Relaxed structures: Cmc21 Ge2ON2(110) on R-3c NaNO3(10-14)

3 cells of Ge2ON2(110) on 2 of NaNO3(10-14), with [001] along [1-210]; the film is strained by −1.5% and −3.9% in the plane and +1.7% along its normal. The learned potential PET-MAD placed the film on the substrate, for up to three pairs of terminations. DFT then relaxed up to 6 Å on each side of the interface, with the rest of the substrate held and the rest of the film rigid, and the same atoms of each slab alone.

The strained slab of Cmc21 Ge2ON2(110) alone (48 Ge, 48 N and 24 O atoms), relaxed in r2SCAN+rVV10:
120
Lattice="5.0344 0 0 0 15.7597 0 0 0 32" pbc="T T F"
N 0.66 5.014 6.854
N 0.66 10.267 6.854
N 0.66 15.52 6.854
Ge 2.307 0.076 7.232
Ge 2.307 5.33 7.232
Ge 2.307 10.583 7.232
O 3.063 1.63 7.282
O 3.063 6.883 7.282
O 3.063 12.137 7.282
N 3.267 4.205 8.227
N 3.267 9.458 8.227
N 3.267 14.711 8.227
Ge 0.037 4.324 8.392
Ge 0.037 9.577 8.392
Ge 0.037 14.83 8.392
Ge 2.528 2.615 8.678
Ge 2.528 7.869 8.678
Ge 2.528 13.122 8.678
N 0.738 2.691 8.885
N 0.738 7.944 8.885
N 0.738 13.197 8.885
O 0.421 0.002 9.868
O 0.421 5.255 9.868
O 0.421 10.509 9.868
Ge 0.017 1.667 10.217
N 3.257 1.984 10.218
Ge 0.017 6.92 10.217
N 3.257 7.237 10.218
Ge 0.016 12.174 10.217
N 3.257 12.49 10.218
N 0.739 2.071 11.847
N 0.739 7.324 11.847
N 0.739 12.577 11.847
Ge 2.527 2.371 11.851
Ge 2.527 7.624 11.851
Ge 2.527 12.877 11.851
O 3.014 4.004 12.252
O 3.014 9.257 12.252
O 3.014 14.51 12.252
N 3.251 1.346 13.175
N 3.251 6.599 13.175
N 3.251 11.853 13.175
Ge 0.007 1.467 13.41
Ge 0.007 6.721 13.41
Ge 0.007 11.974 13.41
Ge 2.525 4.986 13.623
Ge 2.525 10.239 13.623
Ge 2.525 15.492 13.623
N 0.734 5.109 13.859
N 0.734 10.362 13.859
N 0.734 15.615 13.859
O 0.495 2.45 14.781
O 0.495 7.703 14.781
O 0.495 12.956 14.781
Ge 0.008 4.083 15.181
N 3.253 4.373 15.185
Ge 0.008 9.336 15.181
N 3.253 9.626 15.185
Ge 0.008 14.589 15.181
N 3.253 14.879 15.185
N 0.737 4.431 16.822
Ge 2.527 4.721 16.825
N 0.737 9.684 16.822
Ge 2.527 9.975 16.825
N 0.737 14.937 16.822
Ge 2.527 15.228 16.825
O 3.014 1.101 17.226
O 3.014 6.355 17.226
O 3.014 11.608 17.226
N 3.251 3.697 18.149
N 3.251 8.95 18.149
N 3.251 14.203 18.149
Ge 0.007 3.818 18.384
Ge 0.007 9.071 18.384
Ge 0.007 14.324 18.384
Ge 2.525 2.083 18.597
Ge 2.525 7.337 18.597
Ge 2.525 12.59 18.597
N 0.734 2.206 18.833
N 0.734 7.459 18.833
N 0.734 12.712 18.833
O 0.495 4.801 19.755
O 0.495 10.054 19.755
O 0.495 15.307 19.755
Ge 0.008 1.18 20.155
N 3.253 1.47 20.159
Ge 0.008 6.434 20.155
N 3.253 6.723 20.159
Ge 0.008 11.687 20.155
N 3.253 11.976 20.159
N 0.739 1.575 21.787
Ge 2.531 1.885 21.783
N 0.739 6.828 21.787
Ge 2.531 7.139 21.783
N 0.739 12.081 21.787
Ge 2.531 12.392 21.783
O 2.937 3.551 22.125
O 2.937 8.804 22.125
O 2.937 14.057 22.125
N 3.253 0.867 23.116
N 3.253 6.12 23.116
N 3.253 11.373 23.116
Ge 0.009 0.938 23.327
Ge 0.009 6.191 23.327
Ge 0.009 11.444 23.327
Ge 2.555 4.485 23.599
Ge 2.555 9.738 23.599
Ge 2.555 14.991 23.599
N 0.748 4.598 23.762
N 0.748 9.851 23.762
N 0.748 15.104 23.762
O 0.521 1.92 24.735
O 0.521 7.173 24.735
O 0.521 12.426 24.735
Ge 4.829 3.487 24.762
Ge 4.829 8.741 24.762
Ge 4.829 13.994 24.762
N 3.186 3.806 25.138
N 3.186 9.059 25.138
N 3.186 14.312 25.138
